Relaxed structures: R-3m AgInO2(01-12) on Pmn21 AgCd2GaS4(100)

2 cells of AgInO2(01-12) on 1 of AgCd2GaS4(100), with [2-1-10] along [001]; the film is strained by +4.9% and +0.9% in the plane and −3.0% along its normal. The learned potential PET-MAD placed the film on the substrate, for up to three pairs of terminations. DFT then relaxed up to 6 Å on each side of the interface, with the rest of the substrate held and the rest of the film rigid, and the same atoms of each slab alone.

The interface (24 Ag, 12 Cd, 6 Ga, 18 In, 36 O and 24 S atoms), relaxed in r2SCAN+rVV10:
120
Lattice="6.6091 0 0 0 6.9023 0 0 0 60.48" pbc="T T F"
S 2.684 4.896 6.935
S 5.941 2.275 7.494
Cd 0.461 4.504 7.79
Cd 3.536 2.828 7.863
Ag 3.234 5.634 9.28
Ga 0.045 1.249 9.375
S 2.342 1.209 9.372
S 5.837 6.006 9.386
S 5.892 2.262 11.29
Cd 0.034 4.694 11.394
Cd 3.35 2.215 11.452
S 2.581 4.654 11.55
S 2.542 0.928 13.451
Ag 0.008 1.112 13.451
Ga 3.316 5.688 13.451
S 5.591 5.676 13.451
S 2.567 4.667 15.348
Cd 3.335 2.244 15.463
Cd 0.03 4.659 15.508
S 5.872 2.236 15.623
Ga 0.011 1.214 17.519
S 2.287 1.226 17.519
Ag 3.312 5.79 17.519
S 5.847 5.974 17.519
S 5.872 2.236 19.415
Cd 0.03 4.659 19.53
Cd 3.335 2.244 19.575
S 2.567 4.667 19.69
S 2.542 0.928 21.587
Ag 0.008 1.112 21.587
Ga 3.316 5.688 21.587
S 5.591 5.676 21.587
S 2.567 4.667 23.483
Cd 3.335 2.244 23.598
Cd 0.03 4.659 23.643
S 5.872 2.236 23.758
Ga 0.007 1.208 25.64
S 2.279 1.183 25.641
Ag 3.336 5.755 25.675
S 5.866 5.966 25.675
S 5.779 2.357 27.437
Cd 0.112 4.698 27.718
Cd 3.279 1.992 27.811
S 2.615 4.468 27.78
Ag 0.279 1.295 29.345
Ga 3.483 5.5 29.565
S 5.667 5.985 29.569
S 2.589 0.724 29.856
O 3.458 4.556 31.228
Ag 3.445 2.268 31.869
O 0.345 4.286 31.949
In 5.305 5.607 32.147
Ag 0.353 2.251 32.273
In 1.928 5.644 32.267
O 3.652 0.084 32.644
O 0.328 0.159 32.615
O 5.27 5.35 34.309
O 1.989 5.36 34.385
Ag 1.969 3.293 34.811
Ag 5.298 3.299 34.789
In 0.315 6.75 34.769
In 3.642 6.771 34.761
O 1.972 1.232 35.238
O 5.293 1.24 35.245
O 0.327 6.428 36.876
O 3.631 6.428 36.876
In 1.98 0.877 37.396
In 5.285 0.877 37.396
Ag 0.328 4.327 37.392
Ag 3.633 4.327 37.392
O 0.329 2.228 37.916
O 3.633 2.228 37.916
O 1.979 0.38 39.511
O 5.283 0.38 39.511
In 0.328 1.731 40.031
In 3.632 1.731 40.031
Ag 1.98 5.181 40.027
Ag 5.285 5.181 40.027
O 1.981 3.083 40.552
O 5.286 3.083 40.552
O 0.327 1.235 42.146
O 3.631 1.235 42.146
In 1.98 2.586 42.666
In 5.285 2.586 42.666
Ag 0.328 6.036 42.662
Ag 3.633 6.036 42.662
O 0.329 3.937 43.187
O 3.633 3.937 43.187
O 1.979 2.09 44.781
O 5.283 2.09 44.781
In 0.328 3.441 45.301
In 3.632 3.441 45.301
Ag 1.98 6.891 45.297
Ag 5.285 6.891 45.297
O 1.981 4.792 45.822
O 5.286 4.792 45.822
O 0.327 2.945 47.416
O 3.631 2.945 47.416
Ag 0.328 0.843 47.932
Ag 3.633 0.843 47.932
In 1.98 4.296 47.936
In 5.285 4.296 47.936
O 0.329 5.647 48.457
O 3.633 5.647 48.457
O 1.98 3.934 50.091
O 5.285 3.934 50.091
Ag 1.983 1.861 50.473
Ag 5.287 1.861 50.473
In 0.328 5.298 50.578
In 3.633 5.298 50.578
O 1.981 6.694 50.92
O 5.286 6.694 50.92
O 0.329 5.102 52.768
O 3.633 5.102 52.768
Ag 0.332 2.953 53.033
Ag 3.636 2.953 53.033
In 1.981 6.595 53.062
In 5.285 6.595 53.062
O 0.329 0.894 53.545
O 3.633 0.894 53.545

The strained slab of R-3m AgInO2(01-12) alone (18 Ag, 18 In and 36 O atoms), relaxed in r2SCAN+rVV10:
72
Lattice="6.6091 0 0 0 6.9023 0 0 0 35.84" pbc="T T F"
O 0.318 4.252 7.057
O 3.623 4.252 7.057
In 1.971 5.454 7.527
In 5.275 5.454 7.527
Ag 0.318 2.194 7.56
Ag 3.624 2.194 7.56
O 0.318 0.045 7.814
O 3.623 0.045 7.814
O 1.971 5.353 9.664
O 5.275 5.353 9.664
In 0.318 6.75 10.009
In 3.623 6.75 10.009
Ag 1.97 3.288 10.109
Ag 5.276 3.288 10.109
O 1.971 1.216 10.486
O 5.275 1.216 10.486
O 0.318 6.411 12.129
O 3.622 6.411 12.129
In 1.971 0.859 12.649
In 5.276 0.859 12.649
Ag 0.32 4.309 12.645
Ag 3.624 4.309 12.645
O 0.32 2.211 13.17
O 3.625 2.211 13.17
O 1.97 0.363 14.764
O 5.275 0.363 14.764
In 0.319 1.714 15.284
In 3.624 1.714 15.284
Ag 1.972 5.164 15.28
Ag 5.276 5.164 15.28
O 1.972 3.065 15.805
O 5.277 3.065 15.805
O 0.318 1.218 17.399
O 3.622 1.218 17.399
In 1.971 2.569 17.919
In 5.276 2.569 17.919
Ag 0.32 6.019 17.916
Ag 3.624 6.019 17.916
O 0.32 3.92 18.44
O 3.625 3.92 18.44
O 1.97 2.072 20.034
O 5.275 2.072 20.034
In 0.319 3.424 20.554
In 3.624 3.424 20.554
Ag 1.972 6.874 20.551
Ag 5.276 6.874 20.551
O 1.972 4.775 21.075
O 5.277 4.775 21.075
O 0.318 2.927 22.669
O 3.622 2.927 22.669
Ag 0.32 0.826 23.186
Ag 3.624 0.826 23.186
In 1.971 4.278 23.189
In 5.276 4.278 23.189
O 0.32 5.63 23.71
O 3.625 5.63 23.71
O 1.971 3.917 25.344
O 5.276 3.917 25.344
Ag 1.974 1.843 25.726
Ag 5.279 1.843 25.726
In 0.32 5.281 25.831
In 3.624 5.281 25.831
O 1.972 6.676 26.173
O 5.277 6.676 26.173
O 0.32 5.085 28.021
O 3.625 5.085 28.021
Ag 0.323 2.936 28.286
Ag 3.628 2.936 28.286
In 1.972 6.578 28.316
In 5.277 6.578 28.316
O 0.32 0.877 28.798
O 3.624 0.877 28.798

The interface (24 Ag, 12 Cd, 6 Ga, 18 In, 36 O and 24 S atoms), relaxed in r2SCAN+rVV10:
120
Lattice="6.6091 0 0 0 6.9023 0 0 0 60.48" pbc="T T F"
S 2.26 1.436 7.029
S 5.91 5.937 7.125
Ag 3.529 6.31 7.737
Ga 0.283 0.88 7.755
Cd 3.299 2.227 9.181
S 5.863 2.232 9.208
Cd 0.031 4.655 9.158
S 2.572 4.667 9.411
S 2.583 0.946 11.277
S 5.599 5.622 11.281
Ga 3.32 5.684 11.305
Ag 0.047 1.029 11.37
S 2.567 4.667 13.196
Cd 3.335 2.244 13.311
Cd 0.03 4.659 13.356
S 5.872 2.236 13.471
Ga 0.011 1.214 15.367
S 2.287 1.226 15.367
Ag 3.312 5.79 15.367
S 5.847 5.974 15.367
S 5.872 2.236 17.263
Cd 3.335 2.244 17.423
Cd 0.03 4.659 17.379
S 2.567 4.667 17.538
S 2.542 0.928 19.435
Ag 0.008 1.112 19.435
Ga 3.316 5.688 19.435
S 5.591 5.676 19.435
S 2.567 4.667 21.331
Cd 3.335 2.244 21.446
Cd 0.03 4.659 21.491
S 5.872 2.236 21.606
Ga 0.011 1.214 23.502
S 2.287 1.226 23.502
Ag 3.312 5.79 23.502
S 5.847 5.974 23.502
S 5.859 2.206 25.398
Cd 6.595 4.665 25.524
Cd 3.31 2.259 25.571
S 2.53 4.692 25.643
Ag 0.016 0.852 27.405
Ga 3.305 5.773 27.493
S 2.558 1.015 27.636
S 5.547 5.39 27.706
Cd 0.068 3.627 29.257
S 2.321 4.757 29.291
Cd 3.588 2.598 29.556
S 5.73 1.407 29.728
O 0.424 3.76 31.553
O 3.788 3.609 31.751
In 2.121 4.961 32.042
Ag 0.38 1.62 32.145
In 5.416 4.926 32.192
Ag 3.836 1.563 32.338
O 3.786 6.329 32.504
O 0.465 6.36 32.526
O 2.112 4.687 34.218
O 5.43 4.683 34.312
Ag 2.105 2.623 34.67
Ag 5.437 2.616 34.749
In 0.48 6.089 34.665
In 3.759 6.058 34.677
O 5.416 0.548 35.143
O 2.128 0.56 35.147
O 0.467 5.749 36.783
O 3.772 5.749 36.783
In 2.12 0.198 37.303
In 5.425 0.198 37.303
Ag 0.469 3.648 37.3
Ag 3.773 3.648 37.3
O 0.469 1.549 37.824
O 3.774 1.549 37.824
O 2.119 6.604 39.418
O 5.424 6.604 39.418
In 0.468 1.053 39.938
In 3.773 1.053 39.938
Ag 2.121 4.503 39.935
Ag 5.426 4.503 39.935
O 2.122 2.404 40.459
O 5.426 2.404 40.459
O 0.467 0.557 42.053
O 3.772 0.557 42.053
In 2.12 1.907 42.573
In 5.425 1.907 42.573
Ag 0.469 5.358 42.57
Ag 3.773 5.358 42.57
O 0.469 3.259 43.094
O 3.774 3.259 43.094
O 2.119 1.411 44.688
O 5.424 1.411 44.688
In 0.468 2.762 45.208
In 3.773 2.762 45.208
Ag 2.121 6.213 45.205
Ag 5.426 6.213 45.205
O 2.122 4.114 45.729
O 5.426 4.114 45.729
O 0.467 2.266 47.324
O 3.772 2.266 47.324
Ag 0.469 0.165 47.84
Ag 3.773 0.165 47.84
In 2.12 3.617 47.843
In 5.425 3.617 47.843
O 0.469 4.968 48.364
O 3.774 4.968 48.364
O 2.12 3.256 49.999
O 5.425 3.256 49.999
Ag 2.123 1.182 50.38
Ag 5.428 1.182 50.38
In 0.469 4.62 50.485
In 3.773 4.62 50.485
O 2.122 6.015 50.827
O 5.426 6.015 50.827
O 0.469 4.423 52.675
O 3.774 4.423 52.675
Ag 0.472 2.275 52.94
Ag 3.777 2.275 52.94
In 2.121 5.917 52.97
In 5.426 5.917 52.97
O 0.469 0.216 53.452
O 3.774 0.216 53.452
